Relaxed structures from a DFT study of gaseous NbCl4(SMe); name: tetrachloro(methanethiolato)niobium

They can include metastable forms and fragments. An ion may have rearranged or come apart. Learned potentials proposed many of the starting structures.

The neutral form of NbCl4(SMe) (1 C, 4 Cl, 3 H, 1 Nb and 1 S atoms, singlet), relaxed in ωB97X-D3(BJ):
10
pbc="F F F"
Nb 0.977 -0.68 0.943
Cl 1.716 0.694 -0.749
Cl 1.868 0.653 2.541
Cl -0.141 -1.981 2.475
Cl 2.133 -2.445 0.122
C -1.306 0.847 -1.182
S -1.2 -0.292 0.219
H -0.892 1.817 -0.92
H -0.787 0.441 -2.047
H -2.37 0.946 -1.402

The cation of NbCl4(SMe) (1 C, 4 Cl, 3 H, 1 Nb and 1 S atoms, charge +1, doublet), relaxed in ωB97X-D3(BJ):
10
pbc="F F F"
Nb 1.076 -0.933 0.839
Cl 1.24 -1.194 -1.364
Cl 1.096 1.131 1.676
Cl -0.039 -2.482 1.959
Cl 3.146 -1.504 1.394
C -1.29 1.112 -0.983
S -1.41 -0.191 0.222
H -0.408 1.732 -0.819
H -1.207 0.625 -1.962
H -2.204 1.703 -0.96

The anion of NbCl4(SMe) (1 C, 4 Cl, 3 H, 1 Nb and 1 S atoms, charge -1, doublet), relaxed in ωB97X-D3(BJ):
10
pbc="F F F"
Nb 0.941 -0.67 0.938
Cl 1.882 0.756 -0.769
Cl 1.74 0.788 2.574
Cl -0.011 -2.086 2.628
Cl 1.967 -2.513 -0.058
C -1.302 0.834 -1.177
S -1.243 -0.281 0.256
H -0.858 1.797 -0.932
H -0.762 0.406 -2.019
H -2.354 0.968 -1.441

The neutral form of NbCl3(SMe) (1 C, 3 Cl, 3 H, 1 Nb and 1 S atoms, doublet), relaxed in ωB97X-D3(BJ):
9
pbc="F F F"
Nb -0.247 -1.522 0.157
Cl -1.868 -3.017 0.716
Cl 1.509 -1.618 1.604
Cl 0.22 -1.62 -2.068
C 0.19 1.638 -0.131
S -1.147 0.541 0.444
H 0.26 1.591 -1.217
H -0.058 2.653 0.177
H 1.142 1.354 0.318

The cation of NbCl3(SMe) (1 C, 3 Cl, 3 H, 1 Nb and 1 S atoms, charge +1, singlet), relaxed in ωB97X-D3(BJ):
9
pbc="F F F"
Nb 1.017 0.479 -0.773
Cl 0.671 -1.271 -2.083
Cl 2.348 -0.041 0.917
Cl 1.836 2.154 -1.918
C -1.189 -0.397 0.835
S -0.937 1.223 0.016
H -0.382 -1.12 0.664
H -1.254 -0.209 1.905
H -2.11 -0.817 0.437

The anion of NbCl3(SMe) (1 C, 3 Cl, 3 H, 1 Nb and 1 S atoms, charge -1, triplet), relaxed in ωB97X-D3(BJ):
9
pbc="F F F"
Nb -0.244 -1.518 0.108
Cl -2 -2.976 0.791
Cl 1.703 -1.775 1.445
Cl 0.298 -1.767 -2.192
C 0.157 1.684 -0.074
S -1.219 0.625 0.48
H 0.396 1.487 -1.12
H -0.136 2.732 0.027
H 1.046 1.508 0.534
